Relaxed structures: I41/amd HfSiO4(100) on I41/amd ZrSiO4(100)

1 cell of HfSiO4(100) on 1 of ZrSiO4(100), with [001] along [001]; the film is strained by +0.7% and +0.5% in the plane and −0.1% along its normal. The learned potential PET-MAD placed the film on the substrate, for up to three pairs of terminations. DFT then relaxed up to 6 Å on each side of the interface, with the rest of the substrate held and the rest of the film rigid, and the same atoms of each slab alone.

The slab of I41/amd ZrSiO4(100) alone (48 O, 12 Si and 12 Zr atoms), relaxed in r2SCAN+rVV10:
72
Lattice="5.9897 0 0 0 6.6055 0 0 0 32" pbc="T T F"
O 4.749 3.301 6.574
O 5.731 6.604 6.572
O 3.387 1.187 7.618
O 1.107 2.111 7.617
Si 5.958 3.301 7.632
O 1.106 4.492 7.616
O 3.385 5.413 7.615
Si 4.524 6.603 7.632
Zr 3.065 3.301 7.793
Zr 1.425 6.603 7.792
O 4.981 3.302 8.98
O 5.503 6.604 8.979
O 2.592 3.302 9.83
O 1.899 6.604 9.83
Zr 5.971 0 11.043
Si 1.505 3.302 11.047
Zr 4.512 3.303 11.043
Si 2.987 6.604 11.046
O 4.055 1.22 11.05
O 0.436 2.082 11.051
O 0.436 4.522 11.051
O 4.056 5.385 11.051
O 1.922 0 12.265
O 2.571 3.303 12.265
O 5.565 0 13.132
O 4.917 3.303 13.132
Zr 1.497 0 14.35
Si 4.492 0 14.35
O 3.419 1.218 14.35
O 1.073 2.085 14.35
Si 0 3.303 14.35
Zr 2.995 3.303 14.35
O 1.073 4.521 14.35
O 3.419 5.387 14.35
O 5.565 0 15.568
O 4.917 3.303 15.568
O 1.922 0 16.434
O 2.571 3.303 16.434
Zr 0 0 17.652
Si 2.995 0 17.652
O 4.068 1.218 17.652
O 0.424 2.085 17.652
Si 1.497 3.303 17.652
Zr 4.492 3.303 17.652
O 0.424 4.521 17.652
O 4.068 5.387 17.652
O 1.922 0 18.871
O 2.571 3.303 18.871
O 5.565 0 19.737
O 4.917 3.303 19.737
Zr 1.517 0 20.957
Si 4.5 0 20.956
O 3.432 1.221 20.954
O 1.06 2.082 20.954
Zr 2.975 3.303 20.957
Si 5.982 3.303 20.955
O 1.061 4.524 20.954
O 3.432 5.384 20.954
O 5.59 0 22.172
O 4.892 3.303 22.172
O 2.505 3.303 23.022
O 1.988 6.604 23.022
Zr 4.426 3.302 24.212
Zr 0.067 6.605 24.212
Si 2.964 0 24.367
O 4.104 1.187 24.381
O 0.388 2.115 24.381
Si 1.528 3.302 24.367
O 0.389 4.49 24.382
O 4.104 5.418 24.382
O 1.752 -0.001 25.425
O 2.741 3.302 25.425
